Relaxed surfaces of MoTe2 (Pmn21)

Miller indices refer to the conventional cell with roughly a = 3.5 Å, b = 6.4 Å, c = 14.1 Å. A slab's termination, or an adsorbate's site, needn't be the most stable one. Unless it was free, the lattice is the bulk crystal's, which may come from another functional.

A (001) slab (4 Mo and 8 Te atoms), relaxed in r2SCAN+rVV10 with the first 4 atoms held:
12
Lattice="3.4938 0 0 0 6.3235 0 0 0 25.7604" pbc="T T F"
Te 0 4.113 10.789
Te 1.747 0.92 11.397
Te 1.747 4.412 14.363
Te 0 1.292 14.969
Te 0 1.91 7.292
Te 1.747 5.03 7.872
Mo 1.747 2.551 9.239
Mo 0 0.271 9.445
Mo 0 3.772 16.316
Mo 1.747 6.052 16.518
Te 1.747 2.205 17.886
Te 0 5.413 18.467
